Relaxed structures from a DFT study of Me-amd adsorbed on Ni(111)

They can include metastable forms and reference structures, such as a clean host or a free molecule. Learned potentials proposed many of the starting structures, and made any amorphous part.

A slab (C4H9N2Ni64, net moment 39.3 μB), relaxed in rev-vdW-DF2 with the first 32 atoms held:
79
Lattice="9.8909 0 0 -4.9455 8.5658 0 0 0 25" pbc="T T F"
Ni 0 0 6
Ni 2.473 0 6
Ni 4.946 0 6
Ni 7.418 0 6
Ni -1.236 2.141 6
Ni 1.236 2.141 6
Ni 3.709 2.141 6
Ni 6.182 2.141 6
Ni -2.473 4.283 6
Ni 0 4.283 6
Ni 2.473 4.283 6
Ni 4.946 4.283 6
Ni -3.709 6.424 6
Ni -1.236 6.424 6
Ni 1.236 6.424 6
Ni 3.709 6.424 6
Ni 0 1.428 8.019
Ni 2.473 1.428 8.019
Ni 4.946 1.428 8.019
Ni 7.418 1.428 8.019
Ni -1.236 3.569 8.019
Ni 1.236 3.569 8.019
Ni 3.709 3.569 8.019
Ni 6.182 3.569 8.019
Ni -2.473 5.71 8.019
Ni 0 5.71 8.019
Ni 2.473 5.71 8.019
Ni 4.946 5.71 8.019
Ni -3.709 7.852 8.019
Ni -1.236 7.852 8.019
Ni 1.236 7.852 8.019
Ni 3.709 7.852 8.019
Ni 1.239 0.721 10.012
Ni 3.719 0.702 10.025
Ni 8.651 0.705 10.043
Ni 4.967 2.833 10.04
Ni -0.008 2.861 10.028
Ni 2.467 2.859 10.005
Ni -1.234 4.99 10.03
Ni 3.716 4.979 10.01
Ni 6.193 4.985 10.026
Ni -2.464 7.135 10.022
Ni 2.477 7.133 10.025
Ni 4.958 7.136 10.014
Ni 6.188 0.699 10.064
Ni 7.399 2.829 10.076
Ni 1.233 5.029 10.061
Ni 0.006 7.153 10.072
Ni -1.203 2.138 12.034
Ni 1.229 2.15 12.019
Ni 3.647 2.173 11.961
Ni 0.01 4.296 12.034
Ni 2.476 4.283 12.009
Ni 4.967 4.266 12.005
Ni 7.426 4.259 12.039
Ni -3.686 6.402 12.026
Ni -1.259 6.397 12.018
Ni 3.787 6.366 11.973
Ni -4.897 8.559 12.013
Ni -2.512 8.557 12.005
Ni 4.838 0.02 12.141
Ni 2.598 8.517 12.065
Ni 6.221 2.084 12.185
Ni 1.273 6.45 12.15
N 1.826 7.662 13.609
N 5.47 1.101 13.752
C 0.659 8.328 14.038
H 4.58 2.916 14.325
H 3.548 6.642 14.277
H 3.552 1.499 14.674
C 4.59 1.87 14.658
C 2.635 7.084 14.704
H -0.11 6.594 15.035
C -0.163 7.686 15.128
H -1.217 7.98 15.054
H 2.092 6.293 15.246
H 2.931 7.881 15.409
H 5.004 1.83 15.68
H 0.205 7.974 16.129

A slab (C4H9N2Ni64, net moment 39.7 μB), relaxed in rev-vdW-DF2 with the first 32 atoms held:
79
Lattice="9.8909 0 0 -4.9455 8.5658 0 0 0 25" pbc="T T F"
Ni 0 0 6
Ni 2.473 0 6
Ni 4.946 0 6
Ni 7.418 0 6
Ni -1.236 2.141 6
Ni 1.236 2.141 6
Ni 3.709 2.141 6
Ni 6.182 2.141 6
Ni -2.473 4.283 6
Ni 0 4.283 6
Ni 2.473 4.283 6
Ni 4.946 4.283 6
Ni -3.709 6.424 6
Ni -1.236 6.424 6
Ni 1.236 6.424 6
Ni 3.709 6.424 6
Ni 0 1.428 8.019
Ni 2.473 1.428 8.019
Ni 4.946 1.428 8.019
Ni 7.418 1.428 8.019
Ni -1.236 3.569 8.019
Ni 1.236 3.569 8.019
Ni 3.709 3.569 8.019
Ni 6.182 3.569 8.019
Ni -2.473 5.71 8.019
Ni 0 5.71 8.019
Ni 2.473 5.71 8.019
Ni 4.946 5.71 8.019
Ni -3.709 7.852 8.019
Ni -1.236 7.852 8.019
Ni 1.236 7.852 8.019
Ni 3.709 7.852 8.019
Ni 1.247 0.717 10.015
Ni 3.729 0.705 10.032
Ni 8.65 0.704 10.041
Ni 4.962 2.844 10.03
Ni -0.01 2.855 10.024
Ni 2.47 2.857 10.005
Ni -1.235 4.996 10.035
Ni 1.232 5.006 10.025
Ni 3.712 4.986 10.015
Ni 6.19 4.989 10.024
Ni -2.461 7.135 10.024
Ni 2.479 7.146 10.041
Ni 4.955 7.133 10.015
Ni 6.195 0.707 10.082
Ni 7.398 2.836 10.072
Ni 0.007 7.166 10.073
Ni -1.217 2.148 12.021
Ni 1.225 2.146 12.011
Ni 3.651 2.176 11.958
Ni -2.47 4.279 12.038
Ni -0.001 4.283 12.032
Ni 2.463 4.291 12.012
Ni 4.956 4.29 12.008
Ni -3.688 6.412 12.021
Ni -1.231 6.424 12.038
Ni 1.24 6.403 12.024
Ni 3.741 6.382 11.988
Ni -4.893 8.559 11.988
Ni -2.472 8.553 12.006
Ni 2.555 8.516 12.132
Ni 4.955 0.018 12.173
Ni 6.164 2.131 12.165
N 5.476 1.131 13.824
H 3.539 2.032 13.896
N 2.528 8.549 14.039
H 4.242 7.359 14.203
C 6.481 0.621 14.617
C 4.375 1.76 14.576
C 3.585 7.954 14.856
H 4.689 2.691 15.075
H 9.157 0.161 15.337
H 3.936 1.065 15.312
H 3.176 7.278 15.625
C 6.419 0.811 16.108
H 6.194 1.857 16.355
H 5.619 0.193 16.546
H 7.361 0.542 16.59

A slab (C4H9N2Ni64, net moment 39.8 μB), relaxed in rev-vdW-DF2 with the first 32 atoms held:
79
Lattice="9.8909 0 0 -4.9455 8.5658 0 0 0 25" pbc="T T F"
Ni 0 0 6
Ni 2.473 0 6
Ni 4.946 0 6
Ni 7.418 0 6
Ni -1.236 2.141 6
Ni 1.236 2.141 6
Ni 3.709 2.141 6
Ni 6.182 2.141 6
Ni -2.473 4.283 6
Ni 0 4.283 6
Ni 2.473 4.283 6
Ni 4.946 4.283 6
Ni -3.709 6.424 6
Ni -1.236 6.424 6
Ni 1.236 6.424 6
Ni 3.709 6.424 6
Ni 0 1.428 8.019
Ni 2.473 1.428 8.019
Ni 4.946 1.428 8.019
Ni 7.418 1.428 8.019
Ni -1.236 3.569 8.019
Ni 1.236 3.569 8.019
Ni 3.709 3.569 8.019
Ni 6.182 3.569 8.019
Ni -2.473 5.71 8.019
Ni 0 5.71 8.019
Ni 2.473 5.71 8.019
Ni 4.946 5.71 8.019
Ni -3.709 7.852 8.019
Ni -1.236 7.852 8.019
Ni 1.236 7.852 8.019
Ni 3.709 7.852 8.019
Ni 1.24 0.709 10.021
Ni 3.717 0.709 10.016
Ni 6.185 0.714 10.024
Ni 8.658 0.708 10.026
Ni 0.003 2.853 10.027
Ni 2.478 2.854 10.02
Ni 7.421 2.857 10.023
Ni -1.236 4.993 10.023
Ni 1.244 4.997 10.025
Ni 0.002 7.135 10.024
Ni 2.486 7.13 10.03
Ni 4.955 2.874 10.05
Ni 3.732 4.986 10.057
Ni 6.178 4.999 10.074
Ni -2.484 7.121 10.05
Ni 4.967 7.123 10.057
Ni -0.008 0.017 12.011
Ni 2.487 0.015 11.996
Ni 7.418 0 12.027
Ni -1.227 2.136 12.027
Ni 1.236 2.141 12.02
Ni 3.703 2.121 11.996
Ni 6.2 2.121 12.012
Ni -2.439 4.263 12.014
Ni 0.009 4.277 12.027
Ni 2.454 4.281 12.011
Ni -1.209 6.418 12.012
Ni 1.236 6.425 12.027
Ni 3.688 6.437 12.022
Ni 0.008 8.561 12.02
Ni 4.938 4.265 12.182
Ni -3.697 6.44 12.182
N 5.028 4.322 14.084
N 6.193 6.33 14.084
H 3.708 2.697 14.21
H -2.941 8.281 14.211
C 5.688 5.281 14.743
C 4.416 3.242 14.856
C -3.063 7.397 14.857
H 5.163 2.508 15.212
H -2.056 7.112 15.214
H 3.839 3.622 15.716
H -3.68 7.71 15.717
C 5.866 5.176 16.24
H 5.911 4.129 16.558
H -3.102 5.668 16.564
H 5.026 5.653 16.772

A slab (C4H9N2Ni64, net moment 39.4 μB), relaxed in rev-vdW-DF2 with the first 32 atoms held:
79
Lattice="9.8909 0 0 -4.9455 8.5658 0 0 0 25" pbc="T T F"
Ni 0 0 6
Ni 2.473 0 6
Ni 4.946 0 6
Ni 7.418 0 6
Ni -1.236 2.141 6
Ni 1.236 2.141 6
Ni 3.709 2.141 6
Ni 6.182 2.141 6
Ni -2.473 4.283 6
Ni 0 4.283 6
Ni 2.473 4.283 6
Ni 4.946 4.283 6
Ni -3.709 6.424 6
Ni -1.236 6.424 6
Ni 1.236 6.424 6
Ni 3.709 6.424 6
Ni 0 1.428 8.019
Ni 2.473 1.428 8.019
Ni 4.946 1.428 8.019
Ni 7.418 1.428 8.019
Ni -1.236 3.569 8.019
Ni 1.236 3.569 8.019
Ni 3.709 3.569 8.019
Ni 6.182 3.569 8.019
Ni -2.473 5.71 8.019
Ni 0 5.71 8.019
Ni 2.473 5.71 8.019
Ni 4.946 5.71 8.019
Ni -3.709 7.852 8.019
Ni -1.236 7.852 8.019
Ni 1.236 7.852 8.019
Ni 3.709 7.852 8.019
Ni 3.709 0.71 10.03
Ni -0.005 2.845 10.043
Ni 2.478 2.837 10.027
Ni 7.42 2.852 10.025
Ni -1.227 4.999 10.015
Ni 1.248 4.987 10.013
Ni 3.714 4.982 10.006
Ni 6.174 5.003 10.01
Ni -2.471 7.143 10.026
Ni 0.006 7.138 10.021
Ni 2.473 7.145 10.026
Ni 4.943 7.16 10.039
Ni 1.21 0.7 10.076
Ni 6.202 0.702 10.073
Ni 8.65 0.717 10.065
Ni 4.976 2.827 10.062
Ni 2.463 0.006 12.039
Ni 3.73 2.135 12.034
Ni 1.257 2.161 12.032
Ni 0.025 4.315 12.012
Ni 2.481 4.265 12.021
Ni 4.952 4.275 12.008
Ni -2.481 4.367 11.971
Ni 3.715 6.347 11.961
Ni -3.705 6.441 12.005
Ni -1.236 6.443 12.028
Ni 1.214 6.387 12.005
Ni -0.029 8.55 12.018
Ni -1.209 2.26 12.065
Ni 2.444 8.454 12.143
Ni -0.021 0.051 12.191
Ni 6.225 2.147 12.15
N 7.553 2.02 13.609
N 3.694 8.456 13.755
C 7.55 0.678 14.044
H 7.525 4.024 14.272
H 4.827 6.784 14.333
C 7.458 3.012 14.703
H 3.085 6.585 14.66
C 3.918 7.307 14.658
H 5.666 0.88 15.044
C 6.585 0.288 15.136
H 1.366 7.793 15.06
H 6.505 2.936 15.25
H -1.591 2.876 15.404
H 4.076 7.682 15.684
H 7.021 0.459 16.136

A slab (C4H9N2Ni64, net moment 38.7 μB), relaxed in rev-vdW-DF2 with the first 32 atoms held:
79
Lattice="9.8909 0 0 -4.9455 8.5658 0 0 0 25" pbc="T T F"
Ni 0 0 6
Ni 2.473 0 6
Ni 4.946 0 6
Ni 7.418 0 6
Ni -1.236 2.141 6
Ni 1.236 2.141 6
Ni 3.709 2.141 6
Ni 6.182 2.141 6
Ni -2.473 4.283 6
Ni 0 4.283 6
Ni 2.473 4.283 6
Ni 4.946 4.283 6
Ni -3.709 6.424 6
Ni -1.236 6.424 6
Ni 1.236 6.424 6
Ni 3.709 6.424 6
Ni 0 1.428 8.019
Ni 2.473 1.428 8.019
Ni 4.946 1.428 8.019
Ni 7.418 1.428 8.019
Ni -1.236 3.569 8.019
Ni 1.236 3.569 8.019
Ni 3.709 3.569 8.019
Ni 6.182 3.569 8.019
Ni -2.473 5.71 8.019
Ni 0 5.71 8.019
Ni 2.473 5.71 8.019
Ni 4.946 5.71 8.019
Ni -3.709 7.852 8.019
Ni -1.236 7.852 8.019
Ni 1.236 7.852 8.019
Ni 3.709 7.852 8.019
Ni 1.242 0.708 10.026
Ni 3.709 0.703 10.026
Ni 6.189 0.705 10.018
Ni 2.478 2.847 10.025
Ni 4.956 2.848 10.021
Ni 0 2.85 10.023
Ni 7.426 2.85 10.021
Ni -1.238 5.006 10.038
Ni 1.237 4.994 10.027
Ni 3.715 4.988 10.02
Ni -2.486 7.135 10.049
Ni -0.015 7.128 10.044
Ni 2.475 7.133 10.022
Ni 8.681 0.694 10.051
Ni 6.181 5.018 10.073
Ni 4.966 7.128 10.063
Ni 4.973 0.014 12.012
Ni 3.72 2.144 12.02
Ni 6.188 2.125 12.026
Ni 8.661 2.127 12.024
Ni 1.239 2.169 12.014
Ni 4.914 4.225 12.025
Ni 7.418 4.222 11.997
Ni 0.008 4.272 12.016
Ni 2.463 4.274 12.031
Ni 1.229 6.417 12.024
Ni 3.665 6.384 11.993
Ni 2.469 8.558 12.013
Ni 0.02 0.016 12.108
Ni 2.509 0.061 12.077
Ni -1.226 6.449 12.1
Ni 6.108 6.305 12.33
N -2.284 6.55 13.635
N -4.263 7.737 13.645
C -2.83 7.883 13.836
H -1.701 4.723 14.5
H 3.744 7.434 14.532
C -2.001 5.73 14.823
C 4.78 7.621 14.843
H 3.719 0.234 14.937
C 2.625 0.145 14.993
H 2.199 1.156 14.95
H -1.178 6.172 15.408
H 4.81 8.556 15.426
H -2.894 5.646 15.465
H 5.115 6.788 15.485
H -2.586 8.257 15.966
